Relaxed point defects in NdCuS2 (P21/c)

Each is one defect in a periodic cell, named by the atoms that it adds and removes. Nearby atoms may have rearranged, and its site needn't be the most stable one. Unless it was free, the lattice is the bulk crystal's, which may come from another functional.

One S vacancy (Cu12Nd12S23, charge +2), loosely relaxed in r2SCAN:
47
Lattice="-6.5233 -7.19 -0.0424 0.9705 -7.19 -6.7946 5.5528 -7.19 6.837" pbc="T T T"
Nd -0.48 -10.403 -5.508
S -3.098 -11.687 -5.226
Nd -4.703 -14.048 -4.971
Cu -3.261 -16.86 -3.808
Cu -3.27 -9.469 -3.835
S 1.029 -9.135 -3.45
S -0.063 -12.447 -3.423
S 0.046 -5.281 -3.406
Cu -2.107 -11.54 -3.146
Nd -0.834 -14.842 -2.06
Nd -0.969 -7.577 -2.106
S 2.929 -13.563 -1.88
S -3.559 -6.379 -1.931
S -2.492 -17.08 -1.575
S -2.514 -9.978 -1.558
Nd 1.383 -11.2 -1.393
Nd -5.162 -11.058 -1.409
Cu 2.87 -15.549 -0.352
Cu -3.729 -8.307 -0.432
S -0.616 -19.927 -0.112
S -0.696 -12.794 -0.071
Cu 2.787 -8.749 -0.083
S -0.592 -5.553 -0.056
S 0.543 -1.626 -0.093
S 0.632 -16.046 -0.022
S 0.542 -8.806 -0.046
Cu 3.67 -13.206 0.326
Cu -2.847 -6.031 0.318
Nd -1.47 -10.33 1.286
Cu -2.413 -13.212 1.409
Nd 5.167 -10.457 1.385
S 2.506 -11.615 1.549
S 2.44 -4.401 1.523
S 3.591 -15.176 1.856
S 3.534 -8.125 1.92
S -3.03 -7.997 1.858
Nd 0.95 -13.972 1.977
Nd 0.951 -6.803 2.004
Cu 2.287 -9.68 3.102
S -1.069 -12.375 3.323
S 0.061 -16.303 3.359
S 0.057 -9.152 3.368
Cu 3.298 -11.995 3.733
Cu 3.179 -4.752 3.788
Nd 4.566 -7.558 4.703
S 3.095 -9.981 5.275
Nd 0.487 -11.181 5.417

One S vacancy (Cu12Nd12S23, charge -2), loosely relaxed in r2SCAN:
47
Lattice="-6.5233 -7.19 -0.0424 0.9705 -7.19 -6.7946 5.5528 -7.19 6.837" pbc="T T T"
S -3.047 -11.544 -5.452
Nd -0.417 -10.409 -5.484
Nd -4.558 -13.947 -4.852
Cu -3.2 -16.818 -3.796
Cu -3.2 -9.679 -3.762
S -0.066 -12.368 -3.454
S 1.076 -9.078 -3.407
S 0.002 -5.257 -3.358
Cu -2.568 -12.193 -3.186
Nd -1.162 -14.609 -2.078
Nd -0.935 -7.587 -2.029
S -3.552 -6.354 -1.921
S 2.972 -13.533 -1.842
S -2.555 -17.031 -1.54
S -2.439 -9.947 -1.549
Nd -4.866 -11.379 -1.376
Nd 1.42 -11.151 -1.392
Cu -3.668 -8.38 -0.389
Cu 2.753 -8.129 -0.432
Cu 2.798 -15.524 -0.301
S -0.589 -19.909 -0.021
S 0.513 -15.953 -0.033
S -0.614 -12.708 -0.009
S 0.591 -8.865 0.009
S -0.552 -5.593 -0.005
S 0.622 -1.685 -0.043
Cu -2.876 -13.231 0.189
Cu -2.809 -6.034 0.298
Cu 3.691 -13.215 0.38
Nd -1.429 -10.395 1.372
Nd 5.091 -10.388 1.418
S 2.485 -11.635 1.575
S 2.533 -4.44 1.571
S -2.963 -7.987 1.832
S 3.555 -15.216 1.907
Nd 0.932 -14.038 2.031
Nd 1.045 -6.834 2
S 3.585 -8.127 2.105
Cu 2.285 -9.681 3.153
S 0.111 -16.381 3.407
S -1.03 -12.441 3.404
S 0.03 -9.125 3.417
Cu 3.277 -11.995 3.763
Cu 3.242 -4.716 3.806
Nd 4.603 -7.614 4.801
Nd 0.451 -11.126 5.441
S 3.058 -9.954 5.357

One S vacancy (Cu12Nd12S23, charge +1, atomic moments summing to 0.4 μB), loosely relaxed in r2SCAN:
47
Lattice="-6.5233 -7.19 -0.0424 0.9705 -7.19 -6.7946 5.5528 -7.19 6.837" pbc="T T T"
Nd -0.464 -10.407 -5.484
S -3.089 -11.611 -5.345
Nd -4.626 -14.009 -4.912
Cu -3.257 -16.857 -3.836
Cu -3.245 -9.539 -3.814
S -0.1 -12.425 -3.432
S 1.049 -9.117 -3.431
S 0.005 -5.254 -3.414
Cu -2.347 -11.84 -3.138
Nd -0.942 -14.769 -2.083
Nd -0.968 -7.573 -2.109
S 2.942 -13.552 -1.875
S -3.56 -6.366 -1.946
S -2.503 -17.088 -1.586
S -2.466 -9.98 -1.599
Nd 1.367 -11.191 -1.397
Nd -5.08 -11.122 -1.434
Cu -3.67 -8.359 -0.417
Cu 2.852 -15.542 -0.349
S -0.597 -19.932 -0.077
Cu 2.779 -8.721 -0.111
S 0.593 -1.64 -0.069
S 0.591 -16.001 -0.036
S -0.663 -12.773 -0.04
S 0.534 -8.803 -0.037
S -0.57 -5.552 -0.046
Cu 3.684 -13.199 0.333
Cu -2.829 -6.027 0.283
Nd -1.452 -10.324 1.293
Cu -2.403 -13.217 1.408
Nd 5.159 -10.441 1.384
S 2.497 -11.599 1.526
S 2.458 -4.399 1.523
S -2.997 -7.991 1.833
S 3.581 -15.189 1.859
S 3.519 -8.124 1.918
Nd 0.97 -13.983 1.992
Nd 0.939 -6.796 2.021
Cu 2.263 -9.662 3.121
S -1.061 -12.389 3.34
S 0.067 -16.313 3.366
S 0.03 -9.123 3.391
Cu 3.269 -11.976 3.713
Cu 3.189 -4.749 3.793
Nd 4.6 -7.565 4.74
S 3.093 -9.957 5.275
Nd 0.484 -11.157 5.427

One S vacancy (Cu12Nd12S23, charge -1, atomic moments summing to 0.5 μB), loosely relaxed in r2SCAN:
47
Lattice="-6.5233 -7.19 -0.0424 0.9705 -7.19 -6.7946 5.5528 -7.19 6.837" pbc="T T T"
Nd -0.456 -10.412 -5.449
S -3.072 -11.606 -5.302
Nd -4.6 -14.009 -4.865
Cu -3.227 -16.874 -3.802
Cu -3.215 -9.626 -3.763
S -0.085 -12.388 -3.414
S 1.061 -9.11 -3.4
S 0.01 -5.273 -3.363
Cu -2.437 -11.992 -3.001
Nd -1.03 -14.695 -2.058
Nd -0.933 -7.591 -2.019
S 2.976 -13.536 -1.856
S -3.547 -6.36 -1.892
S -2.535 -17.049 -1.553
S -2.462 -9.963 -1.543
Nd -5.013 -11.244 -1.353
Nd 1.444 -11.153 -1.37
Cu -3.687 -8.365 -0.377
Cu 2.793 -8.137 -0.432
Cu 2.805 -15.528 -0.303
Cu -2.884 -13.115 -0.102
S -0.588 -19.935 -0.026
S 0.541 -15.985 -0.016
S -0.582 -12.723 -0.018
S 0.596 -8.847 0.003
S -0.578 -5.582 0.012
S 0.584 -1.657 -0.035
Cu -2.84 -6.033 0.343
Cu 3.69 -13.217 0.377
Nd -1.415 -10.4 1.363
Nd 5.086 -10.403 1.404
S -3.988 -11.635 1.474
S 2.492 -11.645 1.582
S 3.556 -15.211 1.91
S -2.979 -8.006 1.866
Nd 0.932 -14.028 2.035
S 3.563 -8.113 2.009
Nd 1.037 -6.833 1.995
Cu 2.329 -9.676 3.13
S 0.093 -16.37 3.4
S -1.025 -12.438 3.395
S 0.066 -9.143 3.405
Cu 3.25 -4.763 3.745
Cu 3.284 -12.001 3.773
Nd 4.583 -7.61 4.768
Nd 0.457 -11.146 5.448
S 3.051 -9.965 5.356

One Nd vacancy (Cu12Nd11S24, charge -3), relaxed in r2SCAN:
47
Lattice="-6.5233 -7.19 -0.0424 0.9705 -7.19 -6.7946 5.5528 -7.19 6.837" pbc="T T T"
Nd -0.45 -10.41 -5.469
S -3.047 -11.586 -5.307
Cu -3.26 -16.67 -3.773
Cu -3.215 -9.679 -3.824
S -0.067 -12.466 -3.416
S 1.011 -9.222 -3.406
S -0.132 -5.154 -3.385
Cu -2.35 -12.014 -3.128
Nd -0.85 -7.534 -2.156
Nd -1.015 -14.764 -2.093
S 2.965 -13.535 -1.874
S -3.543 -6.38 -1.888
S -3.564 -13.559 -1.829
S -2.465 -9.924 -1.576
S -2.505 -17.145 -1.545
Nd -5.085 -11.165 -1.435
Nd 1.4 -11.137 -1.4
Cu 2.794 -15.504 -0.346
Cu -3.715 -8.419 -0.277
Cu 2.831 -8.329 -0.316
S -0.579 -19.944 0.011
S 0.54 -15.983 -0.023
S -0.557 -12.748 -0.008
S 0.576 -8.814 -0.007
S -0.558 -5.59 -0.003
S 0.564 -1.731 -0.038
Cu -2.819 -13.209 0.312
Cu 3.712 -13.208 0.376
Cu -2.867 -6.076 0.378
Nd -1.464 -10.376 1.349
Nd 5.12 -10.468 1.399
S 2.463 -11.604 1.534
S 2.497 -4.463 1.578
S 3.539 -15.186 1.874
S -2.895 -8.028 1.857
S 3.57 -8.047 1.932
Nd 0.96 -13.995 2.047
Nd 0.96 -6.842 2.043
Cu 2.318 -9.652 3.065
S 0.083 -16.312 3.37
S -1.014 -12.413 3.409
S 0.072 -9.182 3.409
Cu 3.202 -11.937 3.806
Cu 3.24 -4.688 3.79
Nd 4.648 -7.55 4.867
S 3.039 -9.911 5.299
Nd 0.476 -11.219 5.539

One Nd vacancy (Cu12Nd11S24, charge -2, atomic moments summing to 0.9 μB), loosely relaxed in r2SCAN:
47
Lattice="-6.5233 -7.19 -0.0424 0.9705 -7.19 -6.7946 5.5528 -7.19 6.837" pbc="T T T"
Nd -0.436 -10.402 -5.45
S -3.044 -11.609 -5.272
Cu -3.261 -16.678 -3.797
Cu -3.21 -9.682 -3.849
S -0.081 -12.46 -3.406
S 1.02 -9.205 -3.403
S -0.141 -5.166 -3.394
Cu -2.368 -11.981 -3.07
Nd -0.839 -7.522 -2.162
Nd -1.003 -14.761 -2.081
S 2.971 -13.534 -1.867
S -3.566 -13.559 -1.809
S -3.537 -6.366 -1.84
S -2.504 -17.133 -1.572
S -2.464 -9.945 -1.605
Nd -5.11 -11.181 -1.457
Nd 1.414 -11.147 -1.409
Cu 2.783 -15.49 -0.382
Cu -3.724 -8.404 -0.348
Cu 2.823 -8.324 -0.332
S -0.581 -19.937 0.012
S 0.54 -16.002 -0.013
S -0.565 -12.738 -0.007
S 0.575 -8.83 -0.01
S -0.552 -5.58 0.001
S 0.573 -1.726 -0.028
Cu -2.821 -13.224 0.334
Cu 3.712 -13.212 0.386
Cu -2.843 -6.101 0.421
Nd 5.115 -10.471 1.417
Nd -1.449 -10.383 1.363
S 2.466 -11.601 1.559
S 2.497 -4.445 1.582
S 3.538 -15.204 1.842
S -2.924 -8.043 1.806
S 3.574 -8.038 1.91
Nd 0.96 -14 2.048
Nd 0.957 -6.837 2.041
Cu 2.325 -9.644 3.061
S 0.091 -16.319 3.368
S -1.015 -12.417 3.405
S 0.073 -9.174 3.414
Cu 3.209 -11.918 3.842
Cu 3.241 -4.689 3.792
Nd 4.646 -7.55 4.863
S 3.038 -9.922 5.296
Nd 0.46 -11.217 5.523

One Cu vacancy (Cu11Nd12S24, charge -1), relaxed in r2SCAN:
47
Lattice="-6.5233 -7.19 -0.0424 0.9705 -7.19 -6.7946 5.5528 -7.19 6.837" pbc="T T T"
Nd -0.521 -10.397 -5.461
S -3.054 -11.661 -5.29
Nd -4.609 -13.997 -4.803
Cu -3.228 -16.821 -3.769
S -0.074 -12.406 -3.391
S 1.031 -9.168 -3.408
S -0.066 -5.224 -3.396
Cu -2.32 -11.853 -3.037
Nd -0.963 -14.743 -2.052
Nd -0.967 -7.582 -2.07
S -3.558 -13.535 -1.907
S 2.961 -13.518 -1.864
S -3.55 -6.376 -1.911
S -2.487 -17.13 -1.548
S -2.449 -9.972 -1.503
Nd -5.072 -11.114 -1.423
Nd 1.432 -11.162 -1.343
Cu -3.687 -8.362 -0.384
Cu 2.827 -15.559 -0.325
Cu 2.821 -8.335 -0.33
S -0.56 -19.902 -0.01
S 0.575 -16.019 0.001
S -0.55 -12.79 0.023
S 0.569 -8.806 -0.009
S -0.572 -5.551 -0.016
S 0.572 -1.612 0.004
Cu -2.823 -13.235 0.318
Cu -2.834 -6.033 0.332
Cu 3.726 -13.251 0.407
Nd -1.451 -10.419 1.319
Nd 5.089 -10.389 1.413
S 2.479 -4.431 1.538
S 2.472 -11.613 1.554
S 3.643 -15.126 1.82
S -2.967 -8.026 1.856
S 3.526 -8.006 1.894
Nd 0.933 -6.805 2.04
Nd 1.007 -14.091 2.082
Cu 2.298 -9.644 3.046
S -0.029 -16.322 3.426
S -1.015 -12.42 3.395
S 0.05 -9.148 3.388
Cu 3.244 -4.756 3.743
Cu 3.227 -11.959 3.76
Nd 4.586 -7.552 4.793
S 3.063 -9.946 5.273
Nd 0.481 -11.17 5.457

One interstitial S atom (Cu12Nd12S25, charge -2), loosely relaxed in r2SCAN:
49
Lattice="-6.5233 -7.19 -0.0424 0.9705 -7.19 -6.7946 5.5528 -7.19 6.837" pbc="T T T"
Nd -0.487 -10.466 -5.334
S -3.078 -11.715 -5.205
Nd -4.608 -14.097 -4.761
S -2.065 -8.356 -4.531
Cu -3.26 -16.964 -3.783
Cu -3.413 -9.838 -3.572
S -0.115 -5.399 -3.412
S -0.125 -12.498 -3.317
S 1.058 -9.242 -3.34
Cu -2.37 -12.071 -3.012
Nd -1.003 -7.741 -2
Nd -1.006 -14.774 -1.883
S -3.651 -13.618 -1.847
S -3.609 -6.46 -1.792
S 3.96 -9.948 -1.488
S -2.546 -10.074 -1.403
Nd 1.344 -4 -1.358
Nd 1.454 -11.43 -1.243
Cu 4.351 -12.11 -1.101
Cu -3.709 -8.412 -0.306
Cu 2.76 -8.4 -0.305
S -0.264 -19.867 -0.072
S -0.684 -5.568 -0.069
Cu 2.878 -15.488 -0.031
S 0.556 -8.946 0.004
S 0.555 -1.665 0.05
S 0.525 -16.097 0.1
S -0.63 -12.787 0.093
Cu -2.887 -13.234 0.39
S 3.014 -13.234 0.39
Cu -2.858 -6.129 0.421
Nd -1.397 -10.406 1.4
S 2.364 -4.331 1.379
Nd 4.811 -10.599 1.485
S 3.585 -7.998 1.829
S -2.99 -8.075 1.929
Nd 0.84 -6.818 1.888
Nd 1.055 -13.997 2.092
S 2.095 -11.154 2.259
Cu -3.086 -12.335 3.088
S -0.08 -16.437 3.406
S -0.916 -12.387 3.393
Cu 2.304 -9.204 3.378
S -0.077 -8.96 3.477
Cu 3.239 -12.306 3.756
S 2.044 -6.357 4.292
Nd 4.642 -7.551 4.863
Nd 0.597 -11.048 5.392
S 3.083 -9.779 5.536

One interstitial S atom (Cu12Nd12S25, charge -1, atomic moments summing to 0.8 μB), relaxed in r2SCAN:
49
Lattice="-6.5233 -7.19 -0.0424 0.9705 -7.19 -6.7946 5.5528 -7.19 6.837" pbc="T T T"
Nd -0.499 -10.445 -5.358
S -3.079 -11.702 -5.215
Nd -4.597 -14.085 -4.752
S -2.059 -8.276 -4.587
Cu -3.26 -16.948 -3.782
Cu -3.352 -9.808 -3.613
S -0.127 -12.504 -3.358
S 1.048 -9.226 -3.355
S -0.11 -5.37 -3.404
Cu -2.362 -12.057 -3.006
Nd -0.999 -7.714 -2.006
Nd -0.99 -14.783 -1.928
S -3.635 -13.627 -1.852
S -3.614 -6.461 -1.775
S 3.952 -9.94 -1.486
Nd -5.149 -11.207 -1.39
S -2.521 -10.072 -1.429
Nd 1.384 -11.355 -1.323
Cu 4.344 -12.107 -1.117
Cu -3.684 -8.419 -0.312
Cu 2.768 -8.401 -0.281
S -0.312 -19.908 -0.05
S -0.662 -5.565 -0.054
Cu 2.795 -15.429 -0.043
S 0.553 -8.936 0.012
S 0.508 -16.085 0.094
S -0.642 -12.802 0.081
S 0.581 -1.68 0.059
Cu -2.894 -13.241 0.374
S 2.888 -13.061 0.366
Cu -2.843 -6.114 0.429
Nd -1.414 -10.428 1.391
S 2.366 -4.357 1.415
Nd 4.887 -10.564 1.48
S -2.974 -8.076 1.929
S 3.577 -8.018 1.867
Nd 0.841 -6.836 1.918
Nd 0.985 -14.039 2.115
S 2.156 -11.242 2.195
Cu 3.411 -5.204 3.157
S -0.036 -16.442 3.416
S -0.93 -12.395 3.413
Cu 2.316 -9.3 3.355
S -0.022 -9.035 3.472
Cu 3.238 -12.291 3.803
S 2.047 -6.398 4.398
Nd 4.69 -7.58 4.866
Nd 0.579 -11.09 5.452
S 3.052 -9.744 5.542

One interstitial Nd atom (Cu12Nd13S24, charge +3), relaxed in r2SCAN:
49
Lattice="-6.5233 -7.19 -0.0424 0.9705 -7.19 -6.7946 5.5528 -7.19 6.837" pbc="T T T"
S -3.075 -11.592 -5.362
Nd -0.344 -10.457 -5.384
S -1.832 -8.041 -4.868
Nd -4.592 -14.031 -4.829
Cu -3.199 -16.76 -3.863
Cu -3.152 -9.619 -3.791
S -0.105 -12.444 -3.39
S -0.013 -5.269 -3.43
S 1.088 -9.173 -3.347
Cu -2.351 -11.946 -3.168
Nd -1.122 -14.716 -1.988
S 3.124 -13.452 -2.014
Nd -0.924 -7.588 -2.038
S -3.547 -6.418 -1.975
S -3.569 -13.432 -1.848
S -2.452 -17.2 -1.582
S -2.465 -9.952 -1.576
Cu 2.377 -8.383 -1.526
Nd 1.466 -11.278 -1.392
Nd -5.104 -11.128 -1.443
Cu -3.729 -8.326 -0.438
S -0.499 -20.044 -0.099
S 0.668 -16 -0.106
S -0.632 -5.52 -0.085
S -0.521 -12.711 -0.025
S 0.552 -1.656 -0.046
S 0.705 -8.845 0.069
Cu 2.931 -16.191 0.163
Cu 3.86 -13.606 0.201
Cu -2.874 -5.996 0.253
Cu -2.761 -13.245 0.367
Nd -1.608 -10.372 1.163
Nd -1.135 -17.713 1.253
S 2.819 -12 1.367
S 2.443 -4.409 1.479
S -2.987 -7.954 1.769
S 3.855 -7.903 1.781
Nd 0.974 -14.059 1.979
Nd 0.867 -6.595 1.979
Nd 2.064 -9.729 2.355
S 0.162 -16.379 3.324
S -0.962 -12.39 3.259
S -0.295 -9.097 3.385
Cu -3.175 -11.779 3.634
Cu 3.327 -12.036 3.77
Nd 4.712 -7.572 4.642
Cu 1.151 -8.217 4.847
S 3.012 -9.974 5.065
Nd 0.436 -11.34 5.384

One interstitial Nd atom (Cu12Nd13S24, charge +2, atomic moments summing to 0.6 μB), loosely relaxed in r2SCAN:
49
Lattice="-6.5233 -7.19 -0.0424 0.9705 -7.19 -6.7946 5.5528 -7.19 6.837" pbc="T T T"
S -3.039 -11.593 -5.373
Nd -0.327 -10.477 -5.387
S -1.849 -8.071 -4.862
Nd -4.595 -14.021 -4.845
Cu -3.195 -16.744 -3.849
Cu -3.174 -9.619 -3.774
S -0.076 -12.454 -3.396
S 1.086 -9.161 -3.351
S -0.003 -5.281 -3.433
Cu -2.327 -11.942 -3.18
Nd -1.096 -14.693 -1.972
S 3.12 -13.452 -2.025
Nd -0.933 -7.584 -2.036
S -3.553 -6.405 -1.963
S -3.558 -13.417 -1.876
S -2.457 -17.185 -1.576
S -2.469 -9.954 -1.577
Cu 2.382 -8.363 -1.513
Nd 1.463 -11.272 -1.39
Nd -5.112 -11.123 -1.441
Cu -3.731 -8.335 -0.438
S -0.518 -20.056 -0.102
S 0.672 -15.973 -0.089
S -0.593 -5.551 -0.07
S -0.533 -12.693 -0.016
S 0.539 -1.649 -0.047
S 0.692 -8.853 0.055
Cu 2.928 -16.21 0.171
Cu 3.865 -13.637 0.188
Cu -2.85 -6.007 0.248
Cu -2.802 -13.21 0.352
Nd -1.195 -17.678 1.243
Nd -1.594 -10.355 1.186
S 2.797 -12.051 1.354
S 2.439 -4.352 1.48
S 3.832 -7.893 1.727
S -2.996 -7.941 1.773
Nd 0.944 -14.083 1.982
Nd 0.964 -6.629 1.986
Nd 2.034 -9.783 2.332
S 0.14 -16.393 3.336
S -0.962 -12.376 3.274
S -0.294 -9.062 3.391
Cu -3.176 -11.771 3.642
Cu 3.335 -12.053 3.78
Nd 4.689 -7.589 4.633
Cu 1.222 -8.25 4.826
S 3.013 -9.981 5.069
Nd 0.409 -11.312 5.431

One interstitial Cu atom (Cu13Nd12S24, charge +1), relaxed in r2SCAN:
49
Lattice="-6.5233 -7.19 -0.0424 0.9705 -7.19 -6.7946 5.5528 -7.19 6.837" pbc="T T T"
Nd -0.471 -10.416 -5.454
S -3.084 -11.619 -5.278
Nd -4.589 -14.023 -4.792
Cu -3.229 -16.845 -3.807
Cu -3.211 -9.622 -3.782
S -0.074 -12.434 -3.415
S 1.038 -9.182 -3.406
S -0.044 -5.238 -3.417
Cu -2.31 -11.918 -3.069
Nd -0.979 -14.776 -2.081
Nd -0.992 -7.571 -2.118
S 3.023 -13.618 -1.915
S -3.561 -13.519 -1.9
S -3.578 -6.381 -1.906
S -2.466 -17.194 -1.591
S -2.476 -9.967 -1.561
Nd -5.1 -11.151 -1.403
Nd 1.452 -11.238 -1.388
Cu 2.715 -8.326 -0.725
Cu -3.682 -8.354 -0.389
Cu 2.86 -15.64 -0.289
S 0.553 -8.833 -0.054
S -0.631 -5.551 -0.077
S -0.528 -19.931 -0.013
S 0.586 -16.026 -0.045
S -0.584 -12.783 -0.026
S 0.611 -1.652 0.028
Cu 3.748 -13.284 0.279
Cu -2.866 -6.04 0.343
Cu -2.838 -13.369 0.368
Nd -1.493 -10.445 1.282
Nd 5.126 -10.428 1.383
Cu 1.985 -9.652 1.49
S 2.471 -4.45 1.512
S 2.582 -11.766 1.557
S -2.959 -8.032 1.846
S 3.576 -15.204 1.882
S 3.55 -8.017 1.937
Nd 0.86 -6.723 1.94
Nd 0.94 -14.041 2.001
S 0.014 -9.144 3.333
S 0.093 -16.351 3.371
S -1.018 -12.417 3.357
Cu 3.244 -4.78 3.722
Cu 3.28 -11.94 3.834
Cu 2.168 -8.723 3.806
Nd 4.755 -7.537 4.835
S 3.175 -10.017 5.321
Nd 0.491 -11.171 5.412

S in place of one Nd atom (Cu12Nd11S25, charge +1), relaxed in r2SCAN:
48
Lattice="-6.5233 -7.19 -0.0424 0.9705 -7.19 -6.7946 5.5528 -7.19 6.837" pbc="T T T"
Nd -0.47 -10.424 -5.437
S 1.231 -7.05 -5.445
S -3.055 -11.595 -5.27
Cu -3.223 -16.746 -3.872
Cu -3.26 -9.683 -3.864
S -0.101 -12.464 -3.406
S 1.076 -9.264 -3.422
S -0.063 -5.159 -3.414
Cu -2.355 -11.936 -3.051
Nd -0.786 -7.539 -2.162
Nd -0.955 -14.761 -2.049
S -3.548 -13.531 -1.797
S 2.951 -13.519 -1.824
S -3.483 -6.36 -1.844
S -2.466 -17.17 -1.551
S -2.442 -9.954 -1.64
Nd -5.049 -11.222 -1.385
Nd 1.379 -11.146 -1.38
Cu 2.787 -15.475 -0.391
Cu -3.586 -8.321 -0.44
Cu 2.818 -8.312 -0.417
S -5.897 -8.58 -0.076
S -0.625 -20.054 0.04
S 0.557 -16.015 0.023
S -0.568 -12.748 0.03
S 0.593 -8.801 -0.013
S -0.558 -5.54 -0.017
Cu -2.816 -13.2 0.357
Cu 3.619 -13.219 0.443
Cu -2.842 -6.087 0.448
Nd -1.375 -10.379 1.372
Nd 5.1 -10.389 1.454
S 2.452 -11.59 1.624
S 2.49 -4.39 1.579
S -2.895 -8.045 1.777
S 3.485 -15.21 1.856
S 3.545 -8.012 1.865
Nd 0.915 -6.813 2.026
Nd 0.921 -13.992 2.09
Cu 2.329 -9.65 3.047
S 0.106 -9.144 3.44
S 0.06 -16.316 3.468
S -1.043 -12.384 3.469
Cu 3.233 -4.692 3.813
Cu 3.29 -11.915 3.873
Nd 4.511 -7.57 4.669
S 3.087 -9.931 5.303
Nd 0.535 -11.16 5.512

S in place of one Nd atom (Cu12Nd11S25, charge -1), loosely relaxed in r2SCAN:
48
Lattice="-6.5233 -7.19 -0.0424 0.9705 -7.19 -6.7946 5.5528 -7.19 6.837" pbc="T T T"
Nd -0.509 -10.421 -5.456
S 1.194 -7.066 -5.448
S -3.064 -11.579 -5.322
Cu -3.264 -9.687 -3.781
Cu -3.211 -16.619 -3.75
S -0.091 -12.458 -3.413
S 1.049 -9.261 -3.422
S -0.068 -5.14 -3.407
Cu -2.359 -12.036 -3.145
Nd -0.825 -7.529 -2.163
Nd -0.968 -14.762 -2.067
S 2.933 -13.519 -1.853
S -3.5 -6.355 -1.898
S -3.563 -13.572 -1.845
S -2.408 -9.944 -1.595
S -2.466 -17.166 -1.513
Nd -4.988 -11.244 -1.379
Nd 1.382 -11.133 -1.384
Cu -3.579 -8.404 -0.365
Cu 2.8 -15.52 -0.315
Cu 2.848 -8.331 -0.329
S -5.871 -8.57 -0.088
S -0.616 -20.042 0.026
S 0.548 -16.005 0.026
S -0.552 -12.757 0.02
S 0.593 -8.785 -0.016
S -0.553 -5.532 -0.027
Cu -2.819 -13.172 0.299
Cu 3.616 -13.224 0.4
Cu -2.837 -6.07 0.39
Nd -1.42 -10.372 1.361
Nd 5.09 -10.393 1.448
S 2.454 -11.583 1.565
S 2.498 -4.432 1.561
S -2.851 -8.022 1.829
S 3.489 -15.196 1.914
S 3.56 -8.014 1.916
Nd 0.921 -6.808 2.027
Nd 0.937 -13.986 2.097
Cu 2.33 -9.643 3.062
S 0.106 -9.156 3.43
S 0.05 -16.316 3.473
S -1.04 -12.373 3.471
Cu 3.252 -11.956 3.767
Cu 3.23 -4.674 3.801
Nd 4.496 -7.556 4.669
S 3.088 -9.905 5.32
Nd 0.571 -11.166 5.521

S in place of one Nd atom (Cu12Nd11S25, charge -3), loosely relaxed in r2SCAN:
48
Lattice="-6.5233 -7.19 -0.0424 0.9705 -7.19 -6.7946 5.5528 -7.19 6.837" pbc="T T T"
S -4.931 -12.655 -5.897
Nd -0.224 -10.386 -5.414
S -2.689 -11.485 -5.22
Cu -3.166 -9.648 -3.75
Cu -3.226 -16.603 -3.728
S 0.016 -12.479 -3.373
S 1.066 -9.17 -3.333
S -0.259 -5.141 -3.329
Cu -2.248 -11.994 -3.025
Nd -0.974 -14.777 -2.081
Nd -0.865 -7.537 -2.111
S -3.536 -13.579 -1.866
S 2.936 -13.596 -1.886
S -3.559 -6.416 -1.849
S -2.493 -17.169 -1.548
S -2.43 -9.939 -1.524
Nd -5.058 -11.197 -1.446
Nd 1.424 -11.151 -1.365
Cu 2.747 -15.598 -0.302
Cu -3.691 -8.41 -0.28
Cu 2.852 -8.322 -0.325
S 5.447 -12.891 -0.178
S 0.592 -1.677 -0.141
S 0.507 -16.038 0.001
S -0.565 -12.775 0.003
S 0.599 -8.82 0.013
S -0.47 -5.597 0.011
Cu -2.843 -13.139 0.259
Cu -2.721 -6.092 0.377
Cu 3.394 -13.309 0.556
Nd 5.081 -10.571 1.368
Nd -1.432 -10.395 1.375
S 2.321 -11.586 1.595
S 2.501 -4.456 1.577
S 3.551 -15.216 1.913
S 3.59 -8.111 1.911
S -2.862 -8.027 1.853
Nd 0.905 -14.057 2.082
Nd 0.989 -6.863 2.064
Cu 2.313 -9.655 3.081
S 0.103 -16.429 3.326
S -1.021 -12.458 3.427
S 0.067 -9.187 3.428
Cu 3.114 -11.965 3.837
Cu 3.221 -4.744 3.777
Nd 4.57 -7.73 4.697
S 3 -9.969 5.323
Nd 0.492 -11.256 5.573

S in place of one Nd atom (Cu12Nd11S25, charge -5), loosely relaxed in r2SCAN:
48
Lattice="-6.5233 -7.19 -0.0424 0.9705 -7.19 -6.7946 5.5528 -7.19 6.837" pbc="T T T"
S -2.898 -11.377 -5.498
Nd -0.278 -10.42 -5.47
Cu -3.294 -13.502 -4.813
S 1.295 -5.767 -3.875
Cu -3.015 -9.633 -3.806
Cu -3.173 -16.676 -3.669
S 0.083 -12.525 -3.479
S 1.108 -9.244 -3.398
S -0.878 -4.367 -2.678
Nd -0.526 -7.252 -2.303
Nd -1.035 -14.686 -2.084
S 3.065 -13.524 -1.992
S -3.733 -6.376 -1.877
S -2.388 -17.206 -1.558
Nd -4.854 -11.281 -1.563
S -2.34 -9.775 -1.555
S -3.575 -13.828 -1.509
Nd 1.483 -11.181 -1.462
Cu -3.668 -8.351 -0.314
S -0.567 -20.019 -0.16
Cu 2.966 -8.504 -0.134
S 0.643 -1.834 -0.14
S 0.372 -15.993 0.035
S -0.493 -12.705 -0.05
S 0.654 -8.861 -0.011
Cu 2.578 -15.64 0.073
Cu -2.686 -5.833 0.054
S -0.413 -5.657 0.065
Cu 3.723 -13.344 0.235
Cu -2.673 -13.195 0.412
S 2.53 -11.685 1.34
Nd -1.442 -10.337 1.259
S -3.959 -11.65 1.475
Nd 5.314 -10.823 1.654
S -2.932 -8.031 1.895
S 3.669 -15.062 1.974
Nd 0.926 -14.001 2.018
S 3.701 -8.26 2.066
Nd 1.127 -6.873 2.053
S 0.303 -16.343 3.347
S -1.001 -12.41 3.316
Cu 2.315 -9.521 3.339
S 0.048 -9.146 3.379
Cu 2.681 -12.092 3.517
Cu 3.298 -4.68 3.737
Nd 4.725 -7.654 4.805
Nd 0.382 -11.114 5.469
S 2.85 -9.646 5.554
